Relaxed surfaces of Ni5Pd (Cmmm)

Miller indices refer to the conventional cell with roughly a = 3.6 Å, b = 10.8 Å, c = 3.6 Å. A slab's termination, or an adsorbate's site, needn't be the most stable one. Unless it was free, the lattice is the bulk crystal's, which may come from another functional.

A (131) slab (25 Ni and 5 Pd atoms, net moment 22.1 μB), relaxed in r2SCAN:
30
Lattice="5.0495 0 0 1.2626 6.5412 0 0 0 22.5801" pbc="T T F"
Pd 1.264 2.145 7.096
Ni 3.79 2.206 7.208
Ni 2.549 4.36 7.228
Ni 5.03 4.371 7.229
Ni 1.274 6.438 7.196
Ni 3.78 6.437 7.196
Ni 1.266 0.702 9.201
Pd 3.792 0.696 9.248
Ni 2.518 2.902 9.241
Ni 5.062 2.9 9.233
Ni 1.264 5.007 9.209
Ni 3.79 5.008 9.215
Ni 3.786 3.539 11.232
Ni 2.521 1.461 11.326
Ni 5.05 1.467 11.348
Ni 1.266 3.546 11.254
Pd 2.524 5.774 11.29
Ni 5.049 5.774 11.29
Ni 1.268 2.104 13.339
Ni 3.774 2.106 13.347
Pd 5.044 4.31 13.332
Ni 2.52 4.304 13.379
Ni 3.785 6.54 13.372
Ni 6.308 6.539 13.365
Ni 1.237 0.646 15.352
Ni 3.806 0.635 15.351
Ni 5.046 2.8 15.372
Ni 1.269 5.111 15.384
Ni 3.775 5.109 15.384
Pd 2.522 2.861 15.484

A (010) slab (10 Ni and 2 Pd atoms, net moment 8.3 μB), relaxed in r2SCAN with the first 4 atoms held:
12
Lattice="3.5704 0 0 0 3.5707 0 0 0 23.1154" pbc="T T F"
Ni 0 0 10.642
Pd 1.785 1.785 10.642
Ni 1.785 0 12.473
Ni 0 1.785 12.477
Ni 0 0 7.197
Ni 1.785 1.785 7.196
Ni 1.785 0 8.793
Ni 0 1.785 8.793
Ni 0 0 14.154
Ni 1.785 1.785 14.152
Ni 1.785 0 15.797
Pd 0 1.785 16.012

A (171) slab (40 Ni and 8 Pd atoms, net moment 34.9 μB), relaxed in r2SCAN:
48
Lattice="5.0495 0 0 1.2629 10.3214 0 0 0 24.1904" pbc="T T F"
Ni 2.522 3.688 7.283
Ni 5.048 3.689 7.282
Pd 2.525 9.822 7.513
Ni 5.051 10.001 7.657
Ni 1.26 5.599 7.96
Ni 3.793 5.596 7.964
Ni 2.521 1.531 8.419
Ni 5.06 1.533 8.411
Pd 5.051 7.674 8.676
Ni 2.526 7.668 8.859
Ni 3.774 3.435 9.255
Ni 1.268 3.468 9.269
Ni 1.273 9.678 9.718
Ni 3.781 9.68 9.725
Ni 5.053 5.548 10.132
Pd 2.532 5.535 10.173
Ni 1.26 1.325 10.536
Ni 3.789 1.319 10.516
Ni 1.246 7.547 11.042
Ni 3.81 7.542 11.037
Pd 5.042 3.372 11.44
Ni 2.523 3.342 11.461
Ni 2.529 9.479 11.815
Ni 5.053 9.488 11.786
Ni 1.259 5.381 12.376
Ni 3.783 5.373 12.405
Ni 5.051 1.197 12.729
Pd 2.532 1.167 12.75
Ni 2.541 7.314 13.149
Ni 5.027 7.318 13.154
Ni 1.264 3.214 13.655
Ni 3.785 3.22 13.674
Pd 1.255 9.326 14.017
Ni 3.783 9.313 14.058
Ni 2.514 5.182 14.472
Ni 5.056 5.18 14.465
Ni 1.256 1.071 14.922
Ni 3.8 1.104 14.935
Ni 1.261 7.193 15.331
Pd 3.785 7.186 15.515
Ni 2.514 3.006 15.78
Ni 5.053 3.008 15.771
Ni 2.527 9.262 16.23
Ni 5.044 9.265 16.226
Ni 3.786 4.86 16.533
Pd 1.262 5.038 16.677
Ni 2.526 0.85 16.908
Ni 5.052 0.851 16.907

A (133) slab (50 Ni and 10 Pd atoms, net moment 43.1 μB), relaxed in r2SCAN:
60
Lattice="7.5583 0 0 0.0315 8.3593 0 0 0 24" pbc="T T F"
Pd 1.253 3.398 7.133
Ni 3.839 3.476 7.341
Ni 6.242 3.57 7.332
Ni 5.055 7.549 7.265
Ni 0.062 7.571 7.311
Ni 2.488 7.639 7.29
Pd 6.275 1.18 8.051
Ni 2.529 5.33 8.15
Ni 3.715 1.165 8.186
Ni 5.044 5.336 8.236
Ni 7.529 5.361 8.196
Ni 1.281 1.107 8.264
Ni 0.011 3.025 9.293
Ni 2.533 3.002 9.31
Ni 5.002 3.053 9.326
Ni 6.345 7.2 9.33
Ni 1.232 7.268 9.32
Pd 3.78 7.206 9.362
Ni 5.042 0.782 10.344
Ni 7.553 0.749 10.378
Ni 2.466 0.809 10.381
Ni 3.818 4.906 10.407
Pd 1.267 4.958 10.372
Ni 6.266 4.992 10.361
Ni 3.723 2.702 11.433
Ni 1.295 2.636 11.474
Pd 6.291 2.677 11.46
Ni 5.102 6.827 11.481
Ni 2.516 6.853 11.485
Ni 7.529 6.896 11.451
Ni 1.203 0.434 12.526
Pd 3.766 0.393 12.54
Ni 2.559 4.534 12.549
Ni 4.986 4.603 12.519
Ni 7.572 4.577 12.515
Ni 6.334 0.368 12.567
Ni 0.032 2.261 13.619
Ni 2.504 2.321 13.622
Ni 3.823 6.437 13.639
Pd 1.263 6.472 13.628
Ni 6.271 6.523 13.593
Ni 5.015 2.288 13.655
Pd 6.308 4.223 14.638
Ni 2.488 0.045 14.707
Ni 5.055 0.017 14.674
Ni 7.524 0.068 14.69
Ni 1.298 4.162 14.68
Ni 3.743 4.229 14.67
Ni 1.217 1.963 15.736
Ni 6.342 1.905 15.814
Ni 2.56 6.068 15.804
Ni 5.044 6.093 15.764
Pd 3.782 1.89 15.949
Ni 7.559 6.099 15.85
Ni 0.041 3.79 16.71
Ni 2.468 3.858 16.689
Ni 5.033 3.88 16.735
Ni 3.846 7.859 16.668
Ni 6.249 7.954 16.659
Pd 1.277 8.032 16.867

A (331) slab (50 Ni and 10 Pd atoms, net moment 43 μB), relaxed in r2SCAN:
60
Lattice="5.6243 0 0 1.1333 11.2343 0 0 0 23.9995" pbc="T T F"
Pd 5.063 4.614 7.135
Ni 2.739 0.874 7.304
Ni 1.111 2.652 7.333
Ni 3.23 6.41 7.319
Ni 1.752 8.332 7.325
Ni 5.672 10.259 7.268
Pd 5.02 8.003 8.054
Ni 0.578 0.509 8.223
Ni 4.497 2.368 8.155
Ni 2.744 4.241 8.182
Ni 3.331 9.919 8.204
Ni 1.131 6.128 8.29
Ni 2.196 2.046 9.328
Ni 0.601 3.926 9.311
Ni 4.502 5.795 9.292
Ni 2.767 7.678 9.318
Ni 1.165 9.535 9.334
Pd 3.949 0.2 9.367
Ni 4.488 9.179 10.342
Ni 5.668 1.704 10.415
Pd 3.927 3.567 10.372
Ni 2.19 5.452 10.372
Ni 6.204 7.338 10.378
Ni 2.749 11.064 10.371
Ni 1.609 3.252 11.438
Ni 3.343 1.375 11.485
Ni 5.662 5.105 11.459
Pd 3.923 6.98 11.461
Ni 2.19 8.858 11.452
Ni 6.241 10.703 11.496
Ni 1.053 1.028 12.541
Ni 3.372 4.758 12.514
Ni 1.608 6.664 12.504
Ni 5.658 8.509 12.547
Pd 3.925 10.386 12.538
Ni 5.106 2.88 12.561
Ni 4.525 0.68 13.627
Pd 2.788 2.565 13.627
Ni 1.048 4.428 13.584
Ni 5.1 6.303 13.628
Ni 1.645 10.029 13.621
Ni 3.36 8.188 13.658
Pd 2.766 5.932 14.633
Ni 2.213 0.338 14.707
Ni 0.49 2.206 14.688
Ni 4.519 4.086 14.671
Ni 1.059 7.832 14.665
Ni 5.082 9.688 14.682
Ni 5.584 0.004 15.71
Ni 3.971 1.891 15.818
Ni 2.218 3.764 15.844
Ni 6.137 5.623 15.777
Ni 4.518 7.447 15.795
Pd 2.829 9.364 15.946
Ni 5.604 3.48 16.667
Ni 3.977 5.258 16.696
Ni 2.177 7.107 16.731
Ni 6.097 9.035 16.675
Ni 4.619 10.956 16.68
Pd 1.652 1.518 16.864

A (151) slab (35 Ni and 7 Pd atoms, net moment 30.6 μB), relaxed in r2SCAN with the first 14 atoms held:
42
Lattice="5.0495 0 0 -1.262 8.2635 0 0 0 25.1026" pbc="T T F"
Ni 0 6.555 10.986
Ni 2.525 6.553 10.983
Ni 0 0.33 11.442
Ni 2.525 0.332 11.444
Ni 1.262 2.478 12.029
Pd 3.787 2.478 12.029
Ni 0 4.624 12.613
Ni 2.525 4.626 12.615
Ni 1.262 6.665 13.072
Ni 3.787 6.667 13.074
Pd 1.262 0.55 13.658
Ni 3.787 0.55 13.658
Ni 0 2.698 14.245
Ni 2.525 2.696 14.242
Pd 1.263 8.254 7.151
Ni 0 0.183 7.291
Ni 1.266 2.147 7.784
Ni 3.774 2.137 7.771
Ni -0.017 4.11 8.24
Ni 2.533 4.148 8.243
Pd 3.795 6.298 8.628
Ni 1.266 6.319 8.789
Ni 3.781 0.178 9.349
Ni 1.273 0.172 9.351
Ni 0.005 2.249 9.848
Ni 2.519 2.259 9.856
Pd 1.259 4.431 10.413
Ni 3.786 4.439 10.401
Ni 1.253 4.726 14.724
Ni 3.794 4.724 14.719
Ni -0.001 6.862 15.296
Pd 2.524 6.875 15.262
Ni -0.009 0.809 15.834
Ni 2.531 0.803 15.836
Ni 1.282 2.85 16.362
Ni 3.763 2.851 16.365
Ni 2.523 4.921 16.878
Pd -0.003 4.968 16.993
Ni 1.251 7.151 17.447
Ni 3.795 7.152 17.449
Ni 1.261 0.895 17.83
Ni 3.784 0.886 17.824

A (001) slab (15 Ni and 3 Pd atoms, net moment 12.5 μB), relaxed in r2SCAN with the first 6 atoms held:
18
Lattice="3.5704 0 0 1.7852 5.3334 0 0 0 23.2066" pbc="T T F"
Ni 0 0 10.711
Ni 1.785 1.831 10.711
Ni 3.57 3.502 10.711
Pd 1.785 0 12.496
Ni 3.57 1.835 12.496
Ni 1.785 3.499 12.496
Ni 0 0 7.168
Ni 1.785 1.827 7.213
Ni 3.57 3.506 7.213
Pd 1.785 0 8.911
Ni 3.57 1.828 8.915
Ni 1.785 3.506 8.915
Ni 0 0 14.325
Ni 1.785 1.799 14.274
Ni 3.57 3.534 14.274
Ni 3.57 1.855 15.924
Ni 1.785 3.479 15.924
Pd 1.785 0 16.145

A (111) slab (25 Ni and 5 Pd atoms, net moment 21.4 μB), relaxed in r2SCAN:
30
Lattice="5.0495 0 0 -1.2623 5.4808 0 0 0 25.7208" pbc="T T F"
Ni 1.299 1.476 7.3
Ni 3.758 1.491 7.3
Pd 3.788 4.866 7.835
Ni 1.265 4.933 7.933
Ni 0.006 2.877 8.763
Ni 2.521 2.889 8.772
Ni 1.255 0.898 9.566
Ni 3.797 0.895 9.568
Pd 1.261 4.319 10.432
Ni 3.789 4.316 10.387
Ni 0 2.235 11.207
Ni 2.529 2.224 11.19
Ni 3.792 0.34 12.05
Ni 1.259 0.336 12.055
Ni 1.262 3.736 12.86
Pd 3.787 3.736 12.86
Ni -0.006 1.651 13.671
Ni 2.528 1.655 13.666
Ni -0.005 5.249 14.531
Ni 2.524 5.237 14.514
Pd 1.263 3.153 15.288
Ni 3.785 3.157 15.334
Ni -0.01 1.097 16.153
Ni 2.531 1.094 16.154
Ni 0.003 4.583 16.949
Ni 2.518 4.596 16.958
Ni 1.259 2.54 17.788
Pd 3.785 2.606 17.886
Ni 0.028 0.501 18.421
Ni 2.487 0.516 18.421

A (132) slab (40 Ni and 8 Pd atoms, net moment 34.6 μB), relaxed in r2SCAN with the first 18 atoms held:
48
Lattice="6.662 0 0 2.8346 7.0067 0 0 0 25.2503" pbc="T T F"
Pd 2.392 0.397 10.804
Ni 3.383 2.757 10.78
Ni 4.237 5.043 10.827
Ni 4.815 0.81 11.51
Ni 6.662 5.458 11.532
Ni 5.674 3.099 11.554
Ni 2.426 5.873 12.237
Ni 7.107 1.153 12.284
Pd 1.436 3.513 12.26
Ni 2.871 1.568 12.989
Ni 3.859 3.927 12.967
Ni 4.718 6.215 13.011
Ni 5.296 1.983 13.694
Ni 6.15 4.269 13.74
Pd 7.141 6.629 13.717
Ni 0.067 0.036 14.423
Ni 1.914 4.684 14.445
Ni 7.588 2.325 14.467
Ni 4.743 0.745 7.33
Ni 5.645 3.119 7.276
Ni 6.737 5.483 7.297
Pd 0.508 1.18 7.823
Ni 1.466 3.55 7.926
Ni 2.36 5.813 7.96
Ni 2.889 1.624 8.584
Ni 3.742 3.916 8.614
Ni 4.723 6.217 8.559
Ni 7.157 6.65 9.345
Ni 5.196 1.934 9.36
Pd 6.149 4.295 9.375
Ni 0.96 2.334 10.06
Ni 1.943 4.701 10.081
Ni 9.484 7.002 10.088
Pd 3.34 2.746 15.144
Ni 4.311 5.097 15.127
Ni 2.353 0.387 15.169
Ni 4.824 0.796 15.908
Ni 5.776 3.119 15.883
Ni 6.654 5.426 15.872
Ni 0.583 1.184 16.589
Ni 1.408 3.466 16.659
Pd 2.399 5.815 16.759
Ni 2.861 1.543 17.324
Ni 3.894 3.89 17.336
Ni 4.788 6.248 17.275
Ni 6.182 4.385 17.913
Ni 6.992 6.632 17.93
Pd 5.313 1.932 18.096
